Relaxed structures from a DFT study of these cases:
- the reaction HfCl4 → HfCl3* + Cl* at a full inhibitor layer of aniline (bound by aniline → C6H6N* + ½ H2; 1.9 per nm²), less one molecule per cell, on bare Ru(0001)
- HfCl4 adsorbed on a full inhibitor layer of aniline (bound by aniline → C6H6N* + ½ H2; 1.9 per nm²), less one molecule per cell, on bare Ru(0001)
- HfCl4 adsorbed on a full inhibitor layer of aniline (bound by aniline → C6H6N* + ½ H2; 1.9 per nm²) on bare Ru(0001)
- the reaction HfCl4 → HfCl3* + Cl* at a full inhibitor layer of aniline (bound by aniline → C6H6N* + ½ H2; 1.9 per nm²) on bare Ru(0001)

They can include metastable forms and reference structures, such as a clean host or a free molecule. Learned potentials proposed many of the starting structures, and made any amorphous part.

A slab (C18Cl4H18HfN3Ru100), relaxed in r2SCAN+rVV10 with the first 50 atoms held:
144
Lattice="13.485 0 0 -6.7425 11.6784 0 0 0 25" pbc="T T F"
Ru 0 1.557 6
Ru 2.697 1.557 6
Ru 5.394 1.557 6
Ru 8.091 1.557 6
Ru 10.788 1.557 6
Ru -1.349 3.893 6
Ru 1.348 3.893 6
Ru 4.045 3.893 6
Ru 6.742 3.893 6
Ru 9.439 3.893 6
Ru -2.697 6.229 6
Ru 0 6.229 6
Ru 2.697 6.229 6
Ru 5.394 6.229 6
Ru 8.091 6.229 6
Ru -4.046 8.564 6
Ru -1.349 8.564 6
Ru 1.348 8.564 6
Ru 4.045 8.564 6
Ru 6.742 8.564 6
Ru -5.394 10.9 6
Ru -2.697 10.9 6
Ru 0 10.9 6
Ru 2.697 10.9 6
Ru 5.394 10.9 6
Ru 1.348 0.779 8.126
Ru 4.045 0.779 8.126
Ru 6.742 0.779 8.126
Ru 9.439 0.779 8.126
Ru 12.136 0.779 8.126
Ru 0 3.114 8.126
Ru 2.697 3.114 8.126
Ru 5.394 3.114 8.126
Ru 8.091 3.114 8.126
Ru 10.788 3.114 8.126
Ru -1.349 5.45 8.126
Ru 1.348 5.45 8.126
Ru 4.045 5.45 8.126
Ru 6.742 5.45 8.126
Ru 9.439 5.45 8.126
Ru -2.697 7.786 8.126
Ru 0 7.786 8.126
Ru 2.697 7.786 8.126
Ru 5.394 7.786 8.126
Ru 8.091 7.786 8.126
Ru -4.046 10.121 8.126
Ru -1.349 10.121 8.126
Ru 1.348 10.121 8.126
Ru 4.045 10.121 8.126
Ru 6.742 10.121 8.126
Ru 2.687 1.558 10.243
Ru 10.803 1.57 10.207
Ru -1.342 3.893 10.24
Ru 1.354 3.903 10.239
Ru 5.399 6.224 10.222
Ru -1.35 8.562 10.239
Ru 1.345 8.56 10.242
Ru 4.037 8.568 10.248
Ru 6.748 8.558 10.243
Ru -5.388 10.905 10.249
Ru -2.697 10.904 10.223
Ru 2.695 10.904 10.245
Ru 0.003 1.559 10.27
Ru 5.393 1.554 10.267
Ru 8.094 1.551 10.265
Ru 4.058 3.889 10.252
Ru 6.746 3.881 10.265
Ru 9.442 3.893 10.253
Ru -2.708 6.221 10.268
Ru -0.002 6.213 10.267
Ru 2.698 6.233 10.26
Ru 8.082 6.224 10.277
Ru -4.046 8.559 10.259
Ru 0.003 10.903 10.271
Ru 5.396 10.9 10.25
Ru 12.162 0.738 12.296
Ru 1.361 0.768 12.298
Ru 4.01 0.838 12.346
Ru 9.445 0.796 12.254
Ru 2.714 3.134 12.267
Ru 5.39 3.124 12.292
Ru 10.821 3.1 12.348
Ru 4.053 5.443 12.317
Ru 6.759 5.417 12.337
Ru -1.359 5.482 12.328
Ru 1.368 5.503 12.346
Ru 9.448 5.457 12.293
Ru -2.699 7.775 12.286
Ru -0.008 7.795 12.262
Ru 2.691 7.801 12.272
Ru 5.386 7.82 12.295
Ru 8.1 7.789 12.345
Ru -4.047 10.103 12.333
Ru -1.354 10.103 12.295
Ru 6.756 10.142 12.266
Ru 4.073 10.166 12.292
Ru 6.739 0.775 12.36
Ru 0.046 3.08 12.367
Ru 8.118 3.091 12.361
Ru 1.373 10.081 12.362
C 2.734 0.188 14.419
C 0.126 4.943 14.449
C 4.275 6.984 14.405
C 6.755 7.055 14.428
C 5.489 7.752 14.432
C -2.985 9.632 14.412
C -1.651 10.205 14.425
C -1.537 11.639 14.441
C 4.032 0.796 14.494
C -0.729 2.614 14.485
C 11.39 3.092 14.488
C 0.365 3.513 14.484
C -2.322 4.501 14.476
C 5.542 4.885 14.453
C -1.235 5.436 14.484
C 4.279 5.555 14.474
C 6.77 5.613 14.484
N 1.215 5.75 14.474
N 7.913 7.769 14.473
C -4.153 10.44 14.486
Cl 4.483 11.167 14.528
N 6.441 0.589 14.558
Hf 8.586 0.316 14.695
H 1.876 0.795 14.714
H 5.577 3.835 14.745
H 0.938 6.714 14.672
H 3.356 7.494 14.689
H -3.076 8.593 14.726
H -0.562 1.599 14.824
Cl 8.231 2.865 14.842
H 10.18 4.849 14.786
H 8.67 7.151 14.768
H 5.474 8.754 14.843
Cl 1.53 9.531 14.797
H -5.077 9.997 14.837
H 6.28 1.549 14.855
H 4.129 1.791 14.919
H 1.34 3.206 14.852
H 3.393 5.064 14.855
H 7.652 5.149 14.903
H -1.396 6.434 14.884
H -0.866 9.645 14.913
H 10.659 2.471 14.985
Cl 9.208 0.552 17.005

A slab (C18H18N3Ru100), relaxed in r2SCAN+rVV10 with the first 50 atoms held:
139
Lattice="13.485 0 0 -6.7425 11.6784 0 0 0 22.5" pbc="T T F"
Ru 0 1.557 6
Ru 2.697 1.557 6
Ru 5.394 1.557 6
Ru 8.091 1.557 6
Ru 10.788 1.557 6
Ru -1.349 3.893 6
Ru 1.348 3.893 6
Ru 4.045 3.893 6
Ru 6.742 3.893 6
Ru 9.439 3.893 6
Ru -2.697 6.229 6
Ru 0 6.229 6
Ru 2.697 6.229 6
Ru 5.394 6.229 6
Ru 8.091 6.229 6
Ru -4.046 8.564 6
Ru -1.349 8.564 6
Ru 1.348 8.564 6
Ru 4.045 8.564 6
Ru 6.742 8.564 6
Ru -5.394 10.9 6
Ru -2.697 10.9 6
Ru 0 10.9 6
Ru 2.697 10.9 6
Ru 5.394 10.9 6
Ru 1.348 0.779 8.126
Ru 4.045 0.779 8.126
Ru 6.742 0.779 8.126
Ru 9.439 0.779 8.126
Ru 12.136 0.779 8.126
Ru 0 3.114 8.126
Ru 2.697 3.114 8.126
Ru 5.394 3.114 8.126
Ru 8.091 3.114 8.126
Ru 10.788 3.114 8.126
Ru -1.349 5.45 8.126
Ru 1.348 5.45 8.126
Ru 4.045 5.45 8.126
Ru 6.742 5.45 8.126
Ru 9.439 5.45 8.126
Ru -2.697 7.786 8.126
Ru 0 7.786 8.126
Ru 2.697 7.786 8.126
Ru 5.394 7.786 8.126
Ru 8.091 7.786 8.126
Ru -4.046 10.121 8.126
Ru -1.349 10.121 8.126
Ru 1.348 10.121 8.126
Ru 4.045 10.121 8.126
Ru 6.742 10.121 8.126
Ru 2.691 1.562 10.238
Ru 8.098 1.553 10.249
Ru -1.35 3.892 10.225
Ru 1.347 3.902 10.25
Ru 6.745 3.883 10.247
Ru 5.397 6.229 10.225
Ru -1.344 8.557 10.242
Ru 4.041 8.566 10.246
Ru 6.747 8.563 10.249
Ru -2.692 10.902 10.226
Ru 5.4 1.548 10.261
Ru -0.004 1.554 10.254
Ru 10.799 1.556 10.257
Ru 4.053 3.893 10.25
Ru 9.441 3.899 10.251
Ru -2.705 6.232 10.26
Ru 0.007 6.219 10.267
Ru 2.699 6.232 10.263
Ru 8.084 6.233 10.275
Ru -4.042 8.565 10.264
Ru 1.351 8.565 10.258
Ru -5.388 10.903 10.256
Ru -0.002 10.907 10.264
Ru 2.701 10.91 10.258
Ru 5.399 10.9 10.259
Ru 12.15 0.721 12.315
Ru 1.345 0.777 12.294
Ru 4.03 0.831 12.319
Ru 9.448 0.753 12.292
Ru 0.035 3.085 12.316
Ru 2.703 3.12 12.268
Ru 5.411 3.113 12.292
Ru 8.112 3.089 12.271
Ru 10.772 3.102 12.344
Ru 4.051 5.439 12.321
Ru 6.778 5.4 12.34
Ru -1.359 5.491 12.33
Ru 9.447 5.454 12.296
Ru -2.677 7.784 12.29
Ru 0.037 7.804 12.281
Ru 2.665 7.837 12.304
Ru 5.39 7.822 12.312
Ru -4.046 10.13 12.318
Ru -1.313 10.085 12.343
Ru 1.399 10.105 12.293
Ru 4.037 10.159 12.298
Ru 6.721 10.156 12.286
Ru 6.777 0.8 12.36
Ru 1.364 5.465 12.361
Ru 8.109 7.791 12.354
C 2.942 0.05 14.41
C 5.438 0.058 14.446
C -1.195 2.521 14.423
C 0.038 3.257 14.45
C -2.491 4.608 14.449
C 0.002 4.709 14.444
C 5.553 4.804 14.431
C 4.306 6.923 14.417
C 6.798 6.964 14.444
C 5.532 7.674 14.444
C -2.589 9.596 14.445
C 4.178 0.78 14.451
N 6.592 0.783 14.493
C 11.017 3.177 14.495
C -1.28 5.383 14.482
N 1.185 5.381 14.498
C 4.295 5.492 14.473
C 6.796 5.516 14.491
N 7.948 7.694 14.491
C -3.838 10.298 14.472
C -1.329 10.283 14.492
H 2.029 0.584 14.685
H 12.325 1.464 14.693
H 5.575 3.745 14.702
H 10.069 5.107 14.739
H 3.39 7.447 14.694
H -2.603 8.541 14.725
H 7.372 0.19 14.775
H 1.015 6.354 14.753
H 8.723 7.088 14.763
H -4.716 9.785 14.849
H 4.193 1.78 14.871
H 10.171 2.642 14.912
H 0.927 2.801 14.871
H 3.407 4.998 14.851
H 7.669 5.014 14.897
H -1.306 6.386 14.899
H 5.535 8.675 14.863
H -0.46 9.778 14.901

A slab (C18Cl4H18HfN3Ru100), relaxed in r2SCAN+rVV10 with the first 50 atoms held:
144
Lattice="13.485 0 0 -6.7425 11.6784 0 0 0 25" pbc="T T F"
Ru 0 1.557 6
Ru 2.697 1.557 6
Ru 5.394 1.557 6
Ru 8.091 1.557 6
Ru 10.788 1.557 6
Ru -1.349 3.893 6
Ru 1.348 3.893 6
Ru 4.045 3.893 6
Ru 6.742 3.893 6
Ru 9.439 3.893 6
Ru -2.697 6.229 6
Ru 0 6.229 6
Ru 2.697 6.229 6
Ru 5.394 6.229 6
Ru 8.091 6.229 6
Ru -4.046 8.564 6
Ru -1.349 8.564 6
Ru 1.348 8.564 6
Ru 4.045 8.564 6
Ru 6.742 8.564 6
Ru -5.394 10.9 6
Ru -2.697 10.9 6
Ru 0 10.9 6
Ru 2.697 10.9 6
Ru 5.394 10.9 6
Ru 1.348 0.779 8.126
Ru 4.045 0.779 8.126
Ru 6.742 0.779 8.126
Ru 9.439 0.779 8.126
Ru 12.136 0.779 8.126
Ru 0 3.114 8.126
Ru 2.697 3.114 8.126
Ru 5.394 3.114 8.126
Ru 8.091 3.114 8.126
Ru 10.788 3.114 8.126
Ru -1.349 5.45 8.126
Ru 1.348 5.45 8.126
Ru 4.045 5.45 8.126
Ru 6.742 5.45 8.126
Ru 9.439 5.45 8.126
Ru -2.697 7.786 8.126
Ru 0 7.786 8.126
Ru 2.697 7.786 8.126
Ru 5.394 7.786 8.126
Ru 8.091 7.786 8.126
Ru -4.046 10.121 8.126
Ru -1.349 10.121 8.126
Ru 1.348 10.121 8.126
Ru 4.045 10.121 8.126
Ru 6.742 10.121 8.126
Ru 2.688 1.561 10.246
Ru 10.798 1.575 10.219
Ru -1.342 3.897 10.239
Ru 1.354 3.906 10.241
Ru 4.058 3.89 10.249
Ru 5.4 6.223 10.219
Ru -1.351 8.562 10.238
Ru 1.344 8.561 10.242
Ru 4.038 8.571 10.244
Ru 6.755 8.556 10.247
Ru -5.381 10.907 10.242
Ru -2.695 10.903 10.221
Ru 5.396 10.902 10.231
Ru 0.005 1.565 10.251
Ru 5.394 1.555 10.262
Ru 8.095 1.553 10.264
Ru 6.751 3.877 10.264
Ru 9.442 3.892 10.26
Ru -2.71 6.227 10.268
Ru -0.002 6.216 10.264
Ru 2.697 6.234 10.258
Ru 8.083 6.226 10.279
Ru -4.046 8.561 10.262
Ru 0.006 10.902 10.274
Ru 2.695 10.903 10.252
Ru 12.143 0.75 12.28
Ru 1.375 0.796 12.284
Ru 4.016 0.831 12.334
Ru 9.465 0.774 12.281
Ru 2.711 3.131 12.267
Ru 5.39 3.122 12.289
Ru 10.824 3.104 12.342
Ru 4.046 5.442 12.321
Ru 6.762 5.408 12.336
Ru -1.364 5.497 12.332
Ru 1.368 5.505 12.345
Ru 9.449 5.462 12.297
Ru -2.702 7.781 12.29
Ru -0.006 7.798 12.26
Ru 2.688 7.799 12.269
Ru 5.382 7.804 12.288
Ru -4.06 10.11 12.332
Ru -1.348 10.101 12.301
Ru 6.732 10.145 12.264
Ru 4.083 10.163 12.298
Ru 6.729 0.782 12.351
Ru 0.048 3.086 12.369
Ru 8.124 3.086 12.372
Ru 8.093 7.787 12.353
Ru 1.385 10.079 12.366
Cl 5.57 10.926 14.269
C 2.709 0.087 14.414
C -2.325 4.616 14.444
C 5.555 4.804 14.428
C 4.23 6.861 14.394
C 6.712 7.006 14.422
C 5.426 7.662 14.419
C -2.91 9.584 14.399
C -1.604 10.212 14.431
C -1.557 11.651 14.438
N 6.396 0.648 14.541
C 3.979 0.756 14.486
C -0.777 2.695 14.509
C 11.357 3.199 14.48
C 0.339 3.561 14.494
C 0.133 4.996 14.45
C 4.271 5.437 14.471
C -1.216 5.522 14.482
C 6.764 5.567 14.476
N 1.237 5.78 14.476
N 7.857 7.747 14.477
C -4.115 10.339 14.484
Hf 8.549 0.395 14.657
H 1.819 0.656 14.695
H 5.62 3.754 14.717
H 10.179 4.991 14.736
H 0.975 6.752 14.659
H 3.3 7.349 14.684
H -2.959 8.533 14.69
H 6.203 1.607 14.818
H 8.622 7.143 14.781
Cl 1.643 9.607 14.829
H -5.022 9.852 14.82
H -0.644 1.681 14.861
H 4.03 1.756 14.908
Cl 8.207 2.881 14.933
H 1.303 3.231 14.87
H 3.406 4.919 14.866
H 7.655 5.129 14.902
H -1.354 6.526 14.874
H 5.374 8.646 14.864
H -0.792 9.687 14.915
H 10.613 2.6 14.98
Cl 10.051 0.489 16.513

A slab (C12Cl4H12HfN2Ru100), relaxed in r2SCAN+rVV10 with the first 50 atoms held:
131
Lattice="13.485 0 0 -6.7425 11.6784 0 0 0 22.5" pbc="T T F"
Ru 0 1.557 6
Ru 2.697 1.557 6
Ru 5.394 1.557 6
Ru 8.091 1.557 6
Ru 10.788 1.557 6
Ru -1.349 3.893 6
Ru 1.348 3.893 6
Ru 4.045 3.893 6
Ru 6.742 3.893 6
Ru 9.439 3.893 6
Ru -2.697 6.229 6
Ru 0 6.229 6
Ru 2.697 6.229 6
Ru 5.394 6.229 6
Ru 8.091 6.229 6
Ru -4.046 8.564 6
Ru -1.349 8.564 6
Ru 1.348 8.564 6
Ru 4.045 8.564 6
Ru 6.742 8.564 6
Ru -5.394 10.9 6
Ru -2.697 10.9 6
Ru 0 10.9 6
Ru 2.697 10.9 6
Ru 5.394 10.9 6
Ru 1.348 0.779 8.126
Ru 4.045 0.779 8.126
Ru 6.742 0.779 8.126
Ru 9.439 0.779 8.126
Ru 12.136 0.779 8.126
Ru 0 3.114 8.126
Ru 2.697 3.114 8.126
Ru 5.394 3.114 8.126
Ru 8.091 3.114 8.126
Ru 10.788 3.114 8.126
Ru -1.349 5.45 8.126
Ru 1.348 5.45 8.126
Ru 4.045 5.45 8.126
Ru 6.742 5.45 8.126
Ru 9.439 5.45 8.126
Ru -2.697 7.786 8.126
Ru 0 7.786 8.126
Ru 2.697 7.786 8.126
Ru 5.394 7.786 8.126
Ru 8.091 7.786 8.126
Ru -4.046 10.121 8.126
Ru -1.349 10.121 8.126
Ru 1.348 10.121 8.126
Ru 4.045 10.121 8.126
Ru 6.742 10.121 8.126
Ru -0.011 1.555 10.245
Ru 2.685 1.562 10.25
Ru 1.358 3.91 10.196
Ru 4.059 3.893 10.249
Ru 9.442 3.903 10.243
Ru 5.391 6.23 10.225
Ru -1.347 8.553 10.244
Ru 4.04 8.568 10.245
Ru -2.694 10.899 10.227
Ru 5.396 1.548 10.261
Ru 8.096 1.548 10.253
Ru 10.806 1.557 10.273
Ru -1.35 3.894 10.259
Ru 6.74 3.882 10.254
Ru -2.693 6.226 10.275
Ru 0.004 6.219 10.271
Ru 2.705 6.238 10.257
Ru 8.087 6.235 10.273
Ru -4.04 8.56 10.268
Ru 1.345 8.564 10.263
Ru 6.747 8.562 10.257
Ru -5.393 10.904 10.253
Ru -0.005 10.903 10.263
Ru 2.7 10.907 10.259
Ru 5.393 10.898 10.251
Ru 9.45 0.737 12.286
Ru 1.344 0.818 12.297
Ru 4.023 0.828 12.317
Ru 6.77 0.794 12.35
Ru 0.066 3.114 12.282
Ru 2.659 3.139 12.271
Ru 5.39 3.11 12.295
Ru 8.1 3.114 12.267
Ru 10.735 3.104 12.334
Ru 1.352 5.443 12.287
Ru 4.031 5.437 12.342
Ru 6.765 5.41 12.326
Ru 9.45 5.453 12.283
Ru -2.679 7.766 12.297
Ru 0.051 7.77 12.288
Ru 2.658 7.819 12.31
Ru 5.382 7.822 12.322
Ru -4.05 10.132 12.323
Ru -1.32 10.08 12.349
Ru 1.389 10.098 12.293
Ru 4.023 10.136 12.286
Ru 6.732 10.128 12.279
Ru 12.153 0.75 12.371
Ru -1.331 5.475 12.378
Ru 8.11 7.788 12.359
C 2.948 0.031 14.422
C 5.444 0.073 14.439
C 5.488 4.828 14.44
C 6.804 6.947 14.441
C 4.311 6.988 14.434
C 4.174 0.775 14.45
N 6.588 0.818 14.468
C 6.758 5.498 14.48
C 4.252 5.555 14.493
N 7.975 7.641 14.483
C 5.559 7.698 14.453
C -2.547 9.591 14.452
C -3.809 10.277 14.475
C -1.3 10.297 14.496
Hf -0.815 3.101 14.632
H 2.04 0.562 14.712
Cl 10.124 3.03 14.724
H 5.479 3.772 14.717
H 3.415 7.542 14.719
H -2.539 8.537 14.735
H 7.379 0.259 14.788
H 8.736 7.019 14.76
Cl 12.434 0.605 14.852
H 4.167 1.775 14.87
H 7.618 4.969 14.882
H 3.376 5.078 14.921
Cl -1.18 5.573 14.879
H 5.598 8.695 14.879
H -4.673 9.754 14.869
H -0.423 9.803 14.903
Cl 1.079 3.122 16.078

A slab (C12Cl4H12HfN2Ru100), relaxed in r2SCAN+rVV10 with the first 50 atoms held:
131
Lattice="13.485 0 0 -6.7425 11.6784 0 0 0 22.5" pbc="T T F"
Ru 0 1.557 6
Ru 2.697 1.557 6
Ru 5.394 1.557 6
Ru 8.091 1.557 6
Ru 10.788 1.557 6
Ru -1.349 3.893 6
Ru 1.348 3.893 6
Ru 4.045 3.893 6
Ru 6.742 3.893 6
Ru 9.439 3.893 6
Ru -2.697 6.229 6
Ru 0 6.229 6
Ru 2.697 6.229 6
Ru 5.394 6.229 6
Ru 8.091 6.229 6
Ru -4.046 8.564 6
Ru -1.349 8.564 6
Ru 1.348 8.564 6
Ru 4.045 8.564 6
Ru 6.742 8.564 6
Ru -5.394 10.9 6
Ru -2.697 10.9 6
Ru 0 10.9 6
Ru 2.697 10.9 6
Ru 5.394 10.9 6
Ru 1.348 0.779 8.126
Ru 4.045 0.779 8.126
Ru 6.742 0.779 8.126
Ru 9.439 0.779 8.126
Ru 12.136 0.779 8.126
Ru 0 3.114 8.126
Ru 2.697 3.114 8.126
Ru 5.394 3.114 8.126
Ru 8.091 3.114 8.126
Ru 10.788 3.114 8.126
Ru -1.349 5.45 8.126
Ru 1.348 5.45 8.126
Ru 4.045 5.45 8.126
Ru 6.742 5.45 8.126
Ru 9.439 5.45 8.126
Ru -2.697 7.786 8.126
Ru 0 7.786 8.126
Ru 2.697 7.786 8.126
Ru 5.394 7.786 8.126
Ru 8.091 7.786 8.126
Ru -4.046 10.121 8.126
Ru -1.349 10.121 8.126
Ru 1.348 10.121 8.126
Ru 4.045 10.121 8.126
Ru 6.742 10.121 8.126
Ru 1.351 3.895 10.249
Ru 4.046 3.888 10.238
Ru 6.739 3.88 10.236
Ru 9.443 3.882 10.243
Ru 5.39 6.225 10.224
Ru -1.352 8.552 10.249
Ru 1.348 8.561 10.247
Ru 4.035 8.553 10.237
Ru 6.747 8.56 10.24
Ru -5.389 10.905 10.248
Ru -2.696 10.908 10.229
Ru 0.003 10.898 10.248
Ru 2.683 10.903 10.238
Ru 5.408 10.901 10.234
Ru 0.012 1.57 10.252
Ru 2.698 1.554 10.255
Ru 5.397 1.55 10.282
Ru 8.101 1.562 10.287
Ru 10.795 1.571 10.257
Ru -1.349 3.888 10.263
Ru -2.693 6.228 10.257
Ru 0.003 6.22 10.263
Ru 2.699 6.231 10.251
Ru 8.085 6.229 10.267
Ru -4.043 8.558 10.258
Ru 1.342 0.819 12.303
Ru 9.478 0.754 12.348
Ru 12.178 0.763 12.287
Ru 0.032 3.127 12.3
Ru 2.659 3.139 12.284
Ru 5.404 3.12 12.301
Ru 8.062 3.128 12.318
Ru 1.329 5.439 12.297
Ru 6.749 5.432 12.313
Ru 9.453 5.434 12.289
Ru -1.33 5.468 12.298
Ru -2.681 7.731 12.302
Ru 0.026 7.755 12.294
Ru 2.665 7.806 12.31
Ru 5.367 7.842 12.313
Ru -4.045 10.12 12.336
Ru -1.329 10.078 12.298
Ru 1.358 10.059 12.277
Ru 4.039 10.146 12.259
Ru 6.766 10.142 12.269
Ru 4.031 0.824 12.367
Ru 6.782 0.754 12.389
Ru 10.765 3.149 12.371
Ru 4.039 5.433 12.357
Ru 8.104 7.786 12.35
Cl 4.211 11.609 14.191
C 6.54 5.676 14.444
C 6.704 7.114 14.418
C 4.227 7.367 14.387
C 5.531 7.962 14.437
C -2.912 9.598 14.433
C -1.557 10.096 14.448
C 2.968 0.225 14.461
N 6.711 0.293 14.541
C 4.296 0.759 14.513
C 5.208 5.117 14.476
C 4.053 5.938 14.494
N 7.934 7.703 14.466
C -4.023 10.483 14.493
C -1.335 11.521 14.458
H 3.379 8.001 14.66
H -3.069 8.562 14.728
H 0.557 11.149 14.696
H 2.152 0.885 14.756
Hf 8.173 1.879 14.845
Cl 10.276 3.33 14.847
H 5.112 4.091 14.809
H 8.626 7.008 14.75
H 5.652 8.974 14.811
H 4.476 1.743 14.931
H 7.335 5.11 14.913
H 3.125 5.557 14.904
H -0.787 9.465 14.882
H -4.965 10.107 14.873
Cl 6.819 3.08 16.348
Cl 9.023 0.457 16.573

A slab (C12H12N2Ru100), relaxed in r2SCAN+rVV10 with the first 50 atoms held:
126
Lattice="13.485 0 0 -6.7425 11.6784 0 0 0 22.5" pbc="T T F"
Ru 0 1.557 6
Ru 2.697 1.557 6
Ru 5.394 1.557 6
Ru 8.091 1.557 6
Ru 10.788 1.557 6
Ru -1.349 3.893 6
Ru 1.348 3.893 6
Ru 4.045 3.893 6
Ru 6.742 3.893 6
Ru 9.439 3.893 6
Ru -2.697 6.229 6
Ru 0 6.229 6
Ru 2.697 6.229 6
Ru 5.394 6.229 6
Ru 8.091 6.229 6
Ru -4.046 8.564 6
Ru -1.349 8.564 6
Ru 1.348 8.564 6
Ru 4.045 8.564 6
Ru 6.742 8.564 6
Ru -5.394 10.9 6
Ru -2.697 10.9 6
Ru 0 10.9 6
Ru 2.697 10.9 6
Ru 5.394 10.9 6
Ru 1.348 0.779 8.126
Ru 4.045 0.779 8.126
Ru 6.742 0.779 8.126
Ru 9.439 0.779 8.126
Ru 12.136 0.779 8.126
Ru 0 3.114 8.126
Ru 2.697 3.114 8.126
Ru 5.394 3.114 8.126
Ru 8.091 3.114 8.126
Ru 10.788 3.114 8.126
Ru -1.349 5.45 8.126
Ru 1.348 5.45 8.126
Ru 4.045 5.45 8.126
Ru 6.742 5.45 8.126
Ru 9.439 5.45 8.126
Ru -2.697 7.786 8.126
Ru 0 7.786 8.126
Ru 2.697 7.786 8.126
Ru 5.394 7.786 8.126
Ru 8.091 7.786 8.126
Ru -4.046 10.121 8.126
Ru -1.349 10.121 8.126
Ru 1.348 10.121 8.126
Ru 4.045 10.121 8.126
Ru 6.742 10.121 8.126
Ru 2.686 1.563 10.246
Ru -1.344 3.891 10.247
Ru 1.348 3.898 10.243
Ru 4.049 3.893 10.248
Ru 6.746 3.884 10.243
Ru 5.391 6.228 10.228
Ru 4.04 8.565 10.243
Ru -2.697 10.9 10.227
Ru -0.005 1.563 10.261
Ru 5.396 1.551 10.259
Ru 8.096 1.552 10.259
Ru 10.795 1.557 10.253
Ru 9.445 3.894 10.255
Ru -2.696 6.228 10.265
Ru 0.007 6.226 10.256
Ru 2.698 6.234 10.251
Ru 8.087 6.231 10.263
Ru -4.044 8.56 10.264
Ru -1.349 8.554 10.251
Ru 1.348 8.567 10.257
Ru 6.744 8.561 10.251
Ru -5.394 10.904 10.255
Ru -0.001 10.904 10.264
Ru 2.701 10.905 10.253
Ru 5.397 10.902 10.251
Ru 1.306 0.817 12.311
Ru 4.026 0.828 12.314
Ru 6.77 0.797 12.347
Ru 9.476 0.776 12.299
Ru 12.142 0.769 12.308
Ru 0.011 3.117 12.306
Ru 2.65 3.138 12.279
Ru 5.398 3.115 12.291
Ru 8.15 3.1 12.285
Ru 10.794 3.117 12.306
Ru 1.323 5.441 12.299
Ru 4.027 5.438 12.338
Ru 6.776 5.402 12.333
Ru 9.486 5.426 12.293
Ru -1.336 5.453 12.307
Ru -2.661 7.734 12.306
Ru 0.032 7.747 12.296
Ru 2.657 7.818 12.31
Ru 5.385 7.823 12.319
Ru -4.051 10.13 12.319
Ru -1.318 10.082 12.339
Ru 1.398 10.102 12.291
Ru 4.042 10.159 12.296
Ru 6.716 10.157 12.288
Ru 8.11 7.787 12.356
C 2.951 0.029 14.414
C 5.447 0.062 14.437
C 4.179 0.769 14.446
C 5.519 4.816 14.433
C 4.304 6.957 14.436
C 6.797 6.957 14.441
N 6.59 0.804 14.47
C 4.27 5.525 14.489
C 6.774 5.508 14.484
C 5.541 7.686 14.451
N 7.959 7.667 14.483
C -2.554 9.588 14.451
C -3.812 10.277 14.47
C -1.305 10.287 14.492
H 2.035 0.56 14.683
H 5.526 3.758 14.704
H 8.727 7.048 14.747
H 3.398 7.494 14.718
H -2.55 8.531 14.723
H 7.383 0.239 14.776
H -4.684 9.755 14.849
H 4.182 1.772 14.857
H 3.398 5.032 14.904
H 7.645 4.994 14.877
H 5.562 8.687 14.868
H -0.426 9.786 14.886
